Relaxed structures: P42/mnm RuO2(100) on Fm-3m Cu(111)

4 cells of RuO2(100) on 10 of Cu(111), with [010] along [1-21]; the film is strained by +1.4% and −2.2% in the plane and +0.9% along its normal. The learned potential PET-MAD placed the film on the substrate, for up to three pairs of terminations. DFT then relaxed up to 6 Å on each side of the interface, with the rest of the substrate held and the rest of the film rigid, and the same atoms of each slab alone.

The interface (60 Cu, 48 O and 24 Ru atoms), relaxed in r2SCAN+rVV10:
132
Lattice="0 4.3716 0 -12.6197 0 0 0 0 38.4" pbc="T T F"
Cu -11.357 0.724 6.848
Cu -8.833 0.724 6.848
Cu -6.309 0.724 6.848
Cu -3.785 0.724 6.848
Cu -1.261 0.724 6.848
Cu -10.095 2.909 6.848
Cu -7.571 2.909 6.848
Cu -5.047 2.909 6.848
Cu -2.523 2.909 6.848
Cu 0.001 2.909 6.848
Cu -10.096 1.452 8.875
Cu -7.572 1.452 8.875
Cu -5.048 1.452 8.875
Cu -2.524 1.452 8.875
Cu 0 1.452 8.875
Cu -11.358 3.638 8.875
Cu -8.834 3.638 8.875
Cu -6.31 3.638 8.875
Cu -3.786 3.638 8.875
Cu -1.262 3.638 8.875
Cu -12.615 0.002 10.908
Cu -10.091 0.002 10.908
Cu -7.567 0.002 10.908
Cu -5.043 0.002 10.908
Cu -2.519 0.002 10.908
Cu -11.353 2.188 10.908
Cu -8.829 2.188 10.908
Cu -6.305 2.188 10.908
Cu -3.781 2.188 10.908
Cu -1.257 2.188 10.908
Cu -11.365 0.722 12.947
Cu -8.829 0.723 12.93
Cu -6.294 0.722 12.947
Cu -3.779 0.731 12.969
Cu -1.261 0.731 12.969
Cu -10.097 2.914 12.963
Cu -7.562 2.914 12.963
Cu -5.038 2.909 12.974
Cu -2.52 2.916 12.971
Cu -0.001 2.909 12.974
Cu -12.613 1.44 15.03
Cu -10.098 1.43 14.956
Cu -7.561 1.43 14.957
Cu -5.047 1.44 15.03
Cu -2.52 1.465 15.032
Cu -11.364 3.652 15.026
Cu -8.83 3.656 15.005
Cu -6.295 3.652 15.026
Cu -3.782 3.653 15.021
Cu -1.258 3.652 15.021
Cu -8.831 2.103 16.89
Cu -11.324 2.139 16.973
Cu -6.337 2.139 16.974
Cu -3.793 2.19 17.039
Cu -1.248 2.19 17.038
Cu -10.095 0.016 17.112
Cu -7.565 0.016 17.113
Cu -2.52 0.081 17.076
Cu -5.014 0.06 17.166
Cu -0.026 0.06 17.166
O -10.412 3.086 18.528
O -7.245 3.087 18.529
O -4.131 3.296 18.596
O -0.907 3.295 18.596
Ru -12.009 2.219 19.442
Ru -8.829 2.163 19.431
Ru -5.649 2.22 19.442
Ru -2.519 2.272 19.423
O -10.421 1.285 20.187
O -7.237 1.286 20.187
O -4.074 1.338 20.195
O -0.964 1.338 20.195
O -11.986 3.521 20.826
O -8.829 3.512 20.792
O -5.672 3.521 20.826
O -2.519 3.537 20.836
Ru -10.406 0.007 21.631
Ru -7.252 0.007 21.631
Ru -4.094 0.03 21.637
Ru -0.944 0.03 21.637
O -11.979 0.899 22.486
O -8.829 0.892 22.479
O -5.68 0.899 22.486
O -2.519 0.905 22.493
O -10.403 3.071 23.047
O -7.255 3.072 23.048
O -4.1 3.082 23.049
O -0.939 3.082 23.048
Ru -11.983 2.217 23.897
Ru -8.829 2.212 23.897
Ru -5.676 2.217 23.897
Ru -2.519 2.222 23.897
O -10.407 1.356 24.749
O -7.252 1.356 24.749
O -4.097 1.356 24.749
O -0.942 1.356 24.749
O -11.985 3.543 25.286
O -8.83 3.543 25.286
O -5.675 3.543 25.286
O -2.52 3.543 25.286
Ru -10.407 0.031 26.145
Ru -7.252 0.031 26.145
Ru -4.097 0.031 26.145
Ru -0.942 0.031 26.145
O -11.984 0.888 26.993
O -8.829 0.888 26.993
O -5.674 0.888 26.993
O -2.519 0.888 26.993
O -10.407 3.072 27.552
O -7.252 3.072 27.552
O -4.097 3.072 27.552
O -0.942 3.072 27.552
Ru -11.985 2.21 28.407
Ru -8.83 2.21 28.407
Ru -5.675 2.21 28.407
Ru -2.52 2.21 28.407
O -10.407 1.349 29.256
O -7.252 1.349 29.256
O -4.098 1.349 29.256
O -0.943 1.349 29.256
O -11.983 3.515 29.828
O -8.829 3.515 29.828
O -5.674 3.515 29.828
O -2.519 3.515 29.828
Ru -10.408 0.107 30.668
Ru -7.253 0.107 30.668
Ru -4.098 0.107 30.668
Ru -0.944 0.107 30.668
O -11.985 0.689 31.567
O -8.831 0.689 31.567
O -5.676 0.689 31.567
O -2.521 0.689 31.567

The strained slab of P42/mnm RuO2(100) alone (48 O and 24 Ru atoms), relaxed in r2SCAN+rVV10:
72
Lattice="0 4.3716 0 -12.6197 0 0 0 0 26.88" pbc="T T F"
O -10.408 2.838 6.873
O -7.253 2.838 6.873
O -4.098 2.838 6.873
O -0.943 2.838 6.873
Ru -11.985 2.292 7.796
Ru -8.83 2.292 7.796
Ru -5.675 2.292 7.796
Ru -2.52 2.292 7.796
O -10.408 1.326 8.642
O -7.253 1.326 8.642
O -4.098 1.326 8.642
O -0.943 1.326 8.642
O -11.985 3.54 9.209
O -8.83 3.54 9.209
O -5.675 3.54 9.209
O -2.52 3.54 9.209
Ru -10.407 0.024 10.055
Ru -7.253 0.024 10.055
Ru -4.098 0.024 10.055
Ru -0.943 0.024 10.055
O -11.985 0.897 10.907
O -8.83 0.897 10.907
O -5.675 0.897 10.906
O -2.52 0.897 10.906
O -10.408 3.086 11.465
O -7.253 3.086 11.465
O -4.098 3.086 11.465
O -0.943 3.086 11.464
Ru -11.985 2.228 12.318
Ru -8.83 2.228 12.318
Ru -5.675 2.228 12.318
Ru -2.52 2.228 12.318
O -10.408 1.363 13.168
O -7.253 1.363 13.168
O -4.098 1.363 13.168
O -0.943 1.363 13.168
O -11.986 3.55 13.705
O -8.831 3.55 13.705
O -5.676 3.55 13.705
O -2.521 3.55 13.705
Ru -10.408 0.038 14.564
Ru -7.253 0.038 14.564
Ru -4.098 0.038 14.564
Ru -0.943 0.038 14.564
O -11.985 0.895 15.412
O -8.83 0.895 15.412
O -5.675 0.895 15.412
O -2.52 0.895 15.412
O -10.407 3.079 15.97
O -7.253 3.079 15.97
O -4.098 3.079 15.97
O -0.943 3.079 15.97
Ru -11.985 2.216 16.826
Ru -8.83 2.216 16.826
Ru -5.675 2.216 16.826
Ru -2.521 2.216 16.826
O -10.408 1.356 17.675
O -7.253 1.356 17.675
O -4.098 1.356 17.675
O -0.943 1.356 17.675
O -11.984 3.522 18.247
O -8.829 3.522 18.247
O -5.674 3.522 18.247
O -2.519 3.522 18.247
Ru -10.409 0.114 19.087
Ru -7.254 0.114 19.087
Ru -4.099 0.114 19.087
Ru -0.944 0.114 19.087
O -11.986 0.696 19.986
O -8.831 0.696 19.986
O -5.676 0.696 19.986
O -2.521 0.696 19.986
